Relaxed structures from a DFT study of Si on Al's site in a stack of amorphous Al2O3 between W(110) electrodes with 6.2 more O per nm²

They can include metastable forms and reference structures, such as a clean host or a free molecule. Learned potentials proposed many of the starting structures, and made any amorphous part.

A periodic cell (Al65O113SiW80), relaxed in r2SCAN:
259
Lattice="10.3903 0 0 -0.9665 10.9352 0 0.2203 -0.4904 27.9733" pbc="T T T"
W 0.654 0.279 -0.001
W 0.178 5.742 0.01
W 5.213 6.974 0.043
W 5.053 9.624 0.016
W 3.162 2.246 0.133
W 0.542 2.874 0.069
W 5.674 4.182 0.091
W 2.672 7.658 0.078
W 8.969 10.088 2.141
W 4.621 0.501 2.207
W 1.975 1.192 2.237
W 9.667 1.904 2.188
W 7.05 2.549 2.221
W 4.357 3.253 2.246
W 1.697 3.954 2.2
W 9.43 4.635 2.179
W 6.786 5.281 2.201
W 1.461 6.677 2.203
W 9.219 7.358 2.176
W 6.555 8.017 2.15
W 1.23 9.408 2.178
W 6.289 10.741 2.158
W 4.12 5.972 2.262
W 3.883 8.709 2.258
W 0.736 0.173 4.426
W 8.482 0.857 4.435
W 0.248 5.638 4.442
W 7.991 6.318 4.428
W 0.009 8.383 4.427
W 7.749 9.061 4.397
W 5.091 9.739 4.431
W 5.807 1.545 4.466
W 3.155 2.217 4.471
W 0.498 2.91 4.459
W 8.22 3.601 4.457
W 5.583 4.269 4.486
W 2.919 4.954 4.482
W 5.335 6.993 4.462
W 2.659 7.694 4.465
W 2.422 10.429 4.472
W 9.217 7.354 6.63
W 6.545 8.036 6.62
W 6.295 10.794 6.628
W 4.613 0.524 6.734
W 1.946 1.184 6.75
W 9.658 1.894 6.678
W 7.024 2.591 6.711
W 4.351 3.261 6.74
W 1.678 3.937 6.713
W 9.437 4.627 6.721
W 4.122 5.97 6.735
W 1.468 6.643 6.682
W 3.849 8.726 6.69
W 1.228 9.426 6.698
W 8.96 10.116 6.662
W 6.791 5.295 6.755
W 7.827 9.114 8.741
W 3.123 2.21 8.834
W 5.379 7.185 8.807
W -0.011 8.312 8.756
W 5.262 9.771 8.78
W 8.419 0.987 8.905
W 5.727 1.59 8.929
W 0.173 5.752 8.934
W 7.98 6.45 8.883
W 2.661 7.726 8.855
W 0.717 0.197 9.032
W 0.406 2.824 8.953
W 8.178 3.638 9.021
W 5.563 4.194 9.043
W 2.831 4.937 8.979
W 2.397 10.337 9.104
O 6.767 0.443 10.25
O 2.011 3.315 10.21
O 9.308 9.454 10.199
O 9.882 4.103 10.316
O 6.67 6.477 10.399
O 4.201 1.196 10.454
O 9.999 1.312 10.453
O 4.209 4.786 10.539
O 1.577 5.706 10.457
O 2.007 -0.184 10.572
O 6.974 3.787 10.648
O 2.68 8.855 10.838
Al 4.388 8.347 10.926
Al 0.885 4.301 11.513
Al 6.912 -0.088 11.902
Al 1.246 9.551 11.896
Al 8.788 9.568 11.9
Si 4.295 5.335 12.035
O 4.902 6.879 12.121
O 8.605 -0.102 12.208
Al 4.072 1.072 12.232
Al 6.903 6.811 12.168
O 8.297 7.935 12.153
O 5.318 9.229 12.186
Al 9.789 1.46 12.313
Al 7.296 3.915 12.438
O 0.786 2.723 12.498
O 0.744 7.908 12.479
O 8.049 5.518 12.638
O 8.356 2.49 12.716
O 5.411 4.398 12.712
O 0.405 5.483 12.788
Al 9.528 6.721 12.783
O -0.282 10.279 12.833
O 5.754 0.812 12.923
O 2.942 5.353 12.895
O 2.409 10.501 12.931
O 3.548 2.538 13.149
Al 1.807 6.69 13.219
Al 5.014 8.223 13.659
O 3.248 8.033 13.816
Al 1.869 2.542 13.852
O 6.454 7.224 14.021
O 9.861 1.108 14.189
Al 4.94 3.379 14.163
O 6.809 3.552 14.293
Al 2.491 9.505 14.438
Al 8.388 2.067 14.502
O 9.315 7.315 14.503
Al 0.709 -0.146 14.704
Al 5.761 0.321 14.677
O 2.041 1.09 14.85
O 5.386 9.548 14.825
O 0.885 9.23 15.02
O 1.57 6.529 15.063
O 4.861 1.882 15.23
O 1.489 3.675 15.198
Al 7.723 7.299 15.254
O 4.142 4.476 15.374
O 7.177 1.114 15.458
O 8.973 3.424 15.516
Al 2.463 5.094 15.553
Al 0.287 7.669 15.586
O 3.3 10.548 15.605
Al 7.52 4.366 15.722
Al 3.336 1.078 16.068
O 7.915 5.932 16.331
Al 0.092 3.537 16.386
O 7.369 8.634 16.381
O -0.767 10.507 16.419
Al 5.676 9.107 16.541
Al 6.129 1.997 16.719
O 6.289 3.74 16.757
O 9.792 7.761 17.146
O 4.497 7.982 17.121
Al 4.63 4.234 17.167
O 0.191 5.088 17.234
O 2.839 5.216 17.313
Al 8.765 9.254 17.32
O 0.152 2.26 17.458
O 4.377 2.297 17.51
O 2.421 0.688 17.556
Al 0.515 0.667 17.924
Al 9.108 6.096 17.949
O 5.372 10.194 17.923
O 7.125 1.692 18.102
Al 3.781 6.725 18.128
O 5.197 5.589 18.209
O 2.425 8.26 18.383
O 8.256 10.508 18.439
Al 1.457 5.24 18.619
Al 3.887 9.334 18.613
O 8.21 4.548 18.666
Al 3.526 1.308 18.763
Al 7.655 0.212 18.935
O 7.839 6.93 19.096
Al 7.714 2.944 19.237
Al 6.643 5.379 19.273
O 0.22 6.415 19.289
Al 1.008 8.053 19.441
O 4.183 -0.127 19.611
O 2.909 6.047 19.575
O -0.04 9.375 19.625
O 0.975 1.073 19.737
O 6.092 3.593 19.751
O 0.911 4.066 19.825
O 4.568 8.248 19.911
O 3.321 2.57 19.955
O 8.489 1.623 20.08
Al 1.574 2.575 20.407
O 6.181 10.514 20.602
Al 0.888 -0.333 20.839
Al 3.352 7.201 20.818
Al -0.185 5.214 20.867
Al 7.868 7.143 20.883
Al 4.836 3.178 20.963
O 6.484 5.993 20.996
O 1.786 7.984 21.086
Al 5.506 9.003 21.293
Al 4.02 0.057 21.446
O 8.998 4.089 21.411
Al 8.326 0.638 21.499
O 9.463 6.802 21.531
O 3.934 4.539 21.787
O 9.811 -0.295 21.865
O 2.271 0.171 21.922
O 4.838 1.597 21.871
O 7.174 8.464 21.872
O 1.143 5.556 22.035
O 4.005 9.644 22.133
O 1.657 2.757 22.17
O 6.166 3.743 22.343
O 4.395 7.153 22.253
Al 5.399 5.531 22.391
Al 0.719 7.314 22.387
Al 2.324 4.378 22.52
Al 7.919 3.49 22.562
O 7.599 1.715 22.685
Al 8.484 9.15 23.121
O -0.104 8.673 23.198
Al 5.888 2.029 23.289
Al 1.522 1.332 23.401
Al 3.631 8.422 23.514
O 2.169 7.246 23.723
O 5.916 5.846 24.069
O 0.013 2.156 24.21
O 7.576 10.429 24.154
O 5.702 0.496 24.254
O 3.084 1.647 24.275
O 8.037 3.82 24.312
O 2.57 4.537 24.254
O 8.141 7.796 24.356
O 5.29 8.646 24.367
O 2.543 9.666 24.398
O 0.936 -0.07 24.451
O 5.281 3.136 24.638
O -0.105 5.344 24.668
Al 0.786 9.26 24.755
Al 5.943 10.277 24.837
Al 4.065 0.31 24.916
Al 9.711 3.629 24.942
Al 1.581 6.032 24.93
Al 6.506 7.32 24.918
Al 3.541 3.243 24.998
Al 9.754 0.58 25.1
Al 6.496 4.48 25.222
Al 9.212 6.712 25.385
O 0.411 7.603 25.571
O 7.653 5.851 25.867
O 8.666 1.592 26.178
O 5.13 4.895 26.546
O 6.871 -0.334 26.607
O 2.766 3.031 26.56
O 2.172 5.759 26.605
O 6.334 7.938 26.64
O 1.035 9.695 26.631
O 8.773 10.213 26.552
O 4.258 0.516 26.656
O 10.19 3.615 26.683
W 8.353 2.953 27.846
W 0.234 7.875 27.754
W 8.63 0.376 27.873
W 3.212 4.487 27.943
W 8.208 5.791 27.908
W 8.105 8.447 27.926
W 5.941 1.031 27.961
W 2.648 9.787 27.964

A periodic cell (Al65O113SiW80), relaxed in r2SCAN:
259
Lattice="10.3903 0 0 -0.9665 10.9352 0 0.2203 -0.4904 27.9733" pbc="T T T"
W 0.65 0.269 0.002
W 0.177 5.738 0.011
W 5.207 6.966 0.044
W 5.048 9.617 0.015
W 3.154 2.239 0.129
W 0.535 2.869 0.07
W 5.667 4.173 0.091
W 2.666 7.648 0.079
W 6.55 8.005 2.148
W 8.963 10.077 2.141
W 4.613 0.493 2.205
W 1.968 1.184 2.236
W 9.66 1.894 2.188
W 7.042 2.538 2.223
W 4.349 3.244 2.245
W 1.69 3.944 2.2
W 9.422 4.624 2.18
W 6.78 5.269 2.2
W 1.453 6.667 2.203
W 9.213 7.347 2.176
W 1.224 9.398 2.176
W 6.282 10.731 2.159
W 4.112 5.961 2.262
W 3.877 8.699 2.256
W 0.727 0.16 4.424
W 8.471 0.843 4.434
W 0.241 5.624 4.443
W 7.983 6.304 4.428
W 0.002 8.37 4.426
W 7.742 9.048 4.395
W 5.085 9.727 4.427
W 5.795 1.535 4.468
W 3.144 2.208 4.473
W 0.49 2.897 4.46
W 8.211 3.588 4.458
W 5.571 4.258 4.489
W 2.911 4.942 4.486
W 5.328 6.981 4.462
W 2.653 7.684 4.46
W 2.414 10.418 4.469
W 9.215 7.337 6.629
W 6.538 8.021 6.619
W 6.281 10.777 6.631
W 4.604 0.514 6.733
W 1.936 1.168 6.748
W 9.644 1.873 6.668
W 7.008 2.575 6.708
W 1.674 3.928 6.726
W 9.433 4.611 6.724
W 4.116 5.957 6.737
W 1.462 6.633 6.677
W 3.849 8.718 6.68
W 1.222 9.412 6.691
W 8.948 10.098 6.659
W 4.332 3.256 6.761
W 6.785 5.281 6.752
W 7.819 9.084 8.737
W 3.095 2.189 8.839
W 5.377 7.169 8.811
W 2.684 7.722 8.829
W 0.002 8.289 8.751
W 5.24 9.748 8.791
W 8.403 0.956 8.905
W 5.709 1.57 8.933
W 0.381 2.785 8.918
W 0.189 5.748 8.929
W 7.98 6.42 8.879
W 0.698 0.167 9.026
W 8.144 3.59 9.013
W 2.83 4.991 9.031
W 5.548 4.185 9.067
W 2.399 10.347 9.098
O 1.961 3.281 10.203
O 9.295 9.417 10.183
O 6.755 0.417 10.252
O 9.825 4.04 10.271
O 9.979 1.266 10.447
O 6.653 6.397 10.365
O 4.186 1.182 10.462
O 4.182 4.717 10.568
O 1.033 10.707 10.55
O 6.962 3.726 10.657
O 1.552 5.648 10.672
O 2.652 8.741 10.881
Al 4.379 8.31 10.982
Al 0.754 4.086 11.491
Al 6.905 -0.098 11.916
Al 1.213 9.533 11.901
Al 8.774 9.496 11.89
Si 4.294 5.299 12.059
O 4.921 6.828 12.085
O 8.24 7.876 12.118
O 8.598 -0.163 12.19
Al 4.061 1.051 12.25
Al 6.839 6.772 12.168
O 5.361 9.204 12.186
O 0.609 7.857 12.341
Al 9.782 1.327 12.35
Al 1.604 6.426 12.354
O 0.775 2.599 12.516
Al 7.285 3.853 12.452
O 8.368 2.434 12.718
O 5.402 4.356 12.723
O 0.234 5.341 12.718
O 7.973 5.48 12.654
Al 9.42 6.659 12.833
O -0.314 10.284 12.789
O 5.745 0.793 12.942
O 2.927 5.381 12.9
O 2.373 10.489 12.913
O 3.549 2.526 13.154
Al 5.094 8.318 13.746
Al 1.884 2.539 13.869
O 3.402 8.123 13.881
O 6.466 7.235 14.045
O 9.813 1.026 14.223
Al 4.948 3.365 14.189
O 6.825 3.521 14.291
Al 2.498 9.461 14.431
Al 8.392 2.059 14.526
O 9.289 7.328 14.496
Al 0.708 -0.167 14.733
Al 5.772 0.341 14.717
O 2.021 1.089 14.857
O 0.853 9.25 14.95
O 5.522 9.634 14.876
O 1.516 3.719 15.155
O 1.573 6.582 15.155
O 4.843 1.885 15.26
O 4.165 4.502 15.345
Al 7.724 7.317 15.296
Al 2.492 5.187 15.446
O 7.169 1.161 15.504
O 9.003 3.434 15.498
Al 0.312 7.663 15.547
O 3.306 10.535 15.582
Al 7.541 4.368 15.712
Al 3.331 1.046 16.049
O 7.933 5.93 16.335
Al 0.134 3.569 16.36
O 7.405 8.638 16.442
O -0.72 10.501 16.463
Al 5.733 9.163 16.588
O 6.294 3.776 16.743
Al 6.135 2.036 16.767
Al 4.622 4.269 17.146
O -0.572 7.76 17.137
O 4.536 8.052 17.171
O 0.178 5.076 17.265
O 2.857 5.228 17.277
O 0.228 2.277 17.417
Al 8.814 9.251 17.377
O 2.468 0.697 17.562
O 4.423 2.35 17.554
Al 0.549 0.689 17.918
Al 9.127 6.11 17.941
O 5.393 10.262 17.947
O 7.167 1.749 18.128
Al 3.768 6.741 18.082
O 5.205 5.623 18.191
O 2.448 8.282 18.394
O 8.272 10.536 18.456
Al 1.471 5.246 18.591
Al 3.919 9.348 18.611
O 8.216 4.586 18.688
Al 3.57 1.333 18.762
Al 7.684 0.261 18.947
O 7.849 6.965 19.092
Al 7.738 2.991 19.276
Al 6.641 5.414 19.262
O 0.238 6.425 19.295
Al 1.023 8.061 19.431
O 4.206 -0.107 19.618
O 2.926 6.069 19.557
O -0.041 9.375 19.615
O 0.986 1.082 19.73
O 6.104 3.626 19.769
O 0.933 4.083 19.827
O 4.595 8.294 19.938
O 3.331 2.574 19.971
O 8.529 1.668 20.103
Al 1.582 2.585 20.399
O 6.204 10.568 20.617
Al 0.897 -0.325 20.824
Al -0.175 5.236 20.848
Al 3.371 7.229 20.795
Al 7.871 7.166 20.875
Al 4.84 3.192 20.961
O 6.482 6.022 20.996
O 1.797 8 21.086
Al 5.527 9.063 21.289
Al 4.031 0.074 21.442
O 9.002 4.117 21.41
Al 8.356 0.674 21.511
O 9.466 6.824 21.528
O 3.936 4.542 21.791
O 9.832 -0.276 21.874
O 2.278 0.175 21.92
O 4.849 1.613 21.877
O 7.181 8.491 21.873
O 1.14 5.568 22.041
O 4.022 9.669 22.147
O 1.652 2.761 22.168
O 4.365 7.146 22.266
O 6.173 3.764 22.355
Al 5.393 5.55 22.384
Al 0.721 7.327 22.374
Al 2.321 4.386 22.505
Al 7.924 3.516 22.56
O 7.614 1.739 22.698
Al 8.489 9.16 23.114
O -0.105 8.677 23.202
Al 5.899 2.046 23.288
Al 1.524 1.33 23.388
Al 3.63 8.427 23.501
O 2.153 7.265 23.74
O 5.913 5.86 24.071
O 0.015 2.156 24.216
O 2.566 4.541 24.246
O 7.581 10.436 24.156
O 5.709 0.515 24.262
O 3.083 1.65 24.27
O 8.038 3.832 24.318
O 8.135 7.8 24.354
O 5.289 8.657 24.37
O 2.548 9.673 24.4
O 0.944 -0.067 24.458
O 5.279 3.147 24.642
O -0.105 5.345 24.672
Al 0.792 9.257 24.746
Al 5.944 10.288 24.832
Al 4.069 0.318 24.908
Al 9.713 3.631 24.939
Al 1.583 6.027 24.919
Al 6.496 7.337 24.908
Al 3.535 3.245 24.985
Al 9.759 0.581 25.098
Al 6.49 4.492 25.208
Al 9.205 6.71 25.365
O 0.389 7.61 25.581
O 7.659 5.846 25.874
O 8.665 1.585 26.186
O 6.869 -0.34 26.609
O 2.769 3.029 26.555
O 5.134 4.895 26.55
O 2.163 5.756 26.603
O 6.33 7.929 26.643
O 1.036 9.686 26.638
O 8.772 10.208 26.556
O 4.253 0.51 26.655
O 10.18 3.613 26.687
W 0.224 7.869 27.742
W 8.347 2.944 27.847
W 8.624 0.367 27.874
W 3.204 4.479 27.94
W 8.208 5.782 27.903
W 8.097 8.437 27.93
W 5.935 1.022 27.961
W 2.644 9.781 27.964
